Relaxed surfaces of Ba3Nb4O12 (Im-3m)

Miller indices refer to the conventional cell with roughly a = 8.2 Å. A slab's termination, or an adsorbate's site, needn't be the most stable one. Unless it was free, the lattice is the bulk crystal's, which may come from another functional.

A (310) slab (24 Ba, 32 Nb and 96 O atoms), relaxed in r2SCAN with the first 60 atoms held:
152
Lattice="13.4383 0 0 -4.8866 15.4529 0 0 0 26.0503" pbc="T T F"
O 8.572 2.711 11.114
O 6.129 10.437 11.114
O 10.995 1.387 11.68
O 3.706 3.261 11.723
O 9.794 5.187 11.68
O 2.464 7.189 11.723
O 8.552 9.114 11.68
O 1.262 10.988 11.723
O 7.35 12.913 11.68
O 0.02 14.915 11.723
O 0.041 0.013 12.331
O -2.403 7.739 12.331
Nb -0.611 1.932 12.353
Ba 6.108 1.932 12.353
O 12.176 3.85 12.374
Nb -1.832 5.795 12.353
Ba 4.887 5.795 12.353
Nb -3.054 9.658 12.353
Ba 3.665 9.658 12.353
O 9.733 11.577 12.374
Nb -4.276 13.521 12.353
Ba 2.443 13.521 12.353
O 8.511 0.602 12.983
O 1.222 2.476 13.025
O 7.31 4.401 12.983
O -0.02 6.403 13.025
O 6.068 8.328 12.983
O -1.222 10.202 13.025
O 4.866 12.127 12.983
O -2.464 14.13 13.025
O 3.645 1.153 13.591
Nb 3.054 3.091 13.634
Ba 9.773 3.091 13.634
Nb 1.832 6.954 13.634
O 1.201 8.879 13.591
Nb 0.611 10.817 13.634
Ba 7.33 10.817 13.634
Nb -0.611 14.68 13.634
O 2.464 5.029 13.676
O 0.02 12.755 13.676
O 4.887 3.705 14.243
O 3.685 7.504 14.243
O 2.443 11.432 14.243
O 1.242 15.231 14.243
O 12.237 1.78 14.285
O 11.035 5.579 14.285
O 9.794 9.507 14.285
O 8.592 13.306 14.285
Ba 1.222 0.386 14.915
Nb 7.941 0.386 14.915
O 7.37 2.331 14.894
Ba 0 4.25 14.915
Nb 6.719 4.25 14.915
O 6.068 6.168 14.936
Ba -1.222 8.113 14.915
Nb 5.497 8.113 14.915
O 4.927 10.057 14.894
Ba -2.443 11.976 14.915
Nb 4.276 11.976 14.915
O 3.624 13.895 14.936
O -0.018 1.573 7.657
O -4.061 14.166 7.691
O 10.327 9.266 7.756
O 1.832 6.841 8.223
O -0.154 4.455 8.387
O -2.466 11.798 8.49
Ba 6.223 6.267 8.633
Nb -1.688 9.936 8.617
Ba 3.817 13.936 8.64
Nb 0.706 2.799 8.699
O -0.815 8.079 8.652
Nb -2.72 13.622 8.717
Nb 0.059 6.41 8.819
O 0.222 10.707 8.782
O 2.579 2.736 9.025
O -1.189 14.732 9.02
O 9.894 0.815 9.242
O 8.564 4.99 9.249
O 6.122 12.718 9.231
O 7.366 8.551 9.251
Ba 8.4 10.997 9.463
Ba 7.449 15.101 9.458
O 3.754 5.368 9.637
Ba 10.842 3.502 9.693
O 1.293 13.208 9.674
O 4.939 1.571 9.833
Nb 2.876 7.282 9.803
Ba 9.787 7.352 9.773
O 2.345 9.212 9.825
Nb 4.254 3.456 9.919
Nb 1.742 11.139 9.869
Nb 0.589 15.064 9.908
O 3.598 11.783 10.254
O 7.341 0.159 10.354
O 0.027 2.146 10.353
O 6.084 4.095 10.365
O -1.185 6.014 10.397
O 4.837 7.841 10.374
O -2.378 9.789 10.413
O -3.631 13.764 10.384
Nb 9.219 0.779 11.046
Nb 5.574 12.394 11.043
Ba 2.465 0.781 11.126
Nb 7.96 4.651 11.053
O 7.258 6.547 11.077
Nb 6.698 8.496 11.056
O 4.808 14.253 11.077
Ba -0.011 8.507 11.253
O 9.776 0.998 15.449
O 8.572 4.785 15.509
O 7.362 8.739 15.469
O 6.146 12.516 15.495
O 2.441 2.874 15.633
O 1.268 6.692 15.624
O -0.005 10.656 15.647
O -1.214 14.561 15.681
O 10.988 3.446 16.133
O 8.563 11.22 16.129
O 7.318 15.044 16.227
Nb 11.486 1.478 16.268
O 9.833 7.372 16.28
Nb 9.089 9.252 16.315
Nb 7.861 13.102 16.315
Nb 10.414 5.394 16.36
Ba 3.831 5.531 16.387
Ba 1.317 13.159 16.55
O 7.548 0.149 16.777
O 6.209 4.212 16.77
O 5.126 7.889 16.76
O 3.794 11.93 16.767
O -0.007 2.037 16.854
O -1.17 5.87 16.871
O -2.448 10.027 16.945
O -3.589 13.762 16.952
Nb 1.651 2.662 17.33
Nb 0.745 6.525 17.443
Ba 7.44 6.564 17.43
Nb -0.592 10.115 17.375
Nb -1.976 14.665 17.412
Ba 8.428 2.689 17.485
Ba 5.945 10.373 17.518
Ba 4.938 14.294 17.481
O 1.302 4.496 17.569
O -0.03 8.338 17.584
O 2.61 1.057 17.921
O 10.693 1.289 17.915
O 8.263 9.058 17.93
O 7.094 12.804 17.945
O 9.57 5.086 17.951
O 2.228 6.797 18.36
O 0.14 11.298 18.442
O -0.778 13.861 18.395
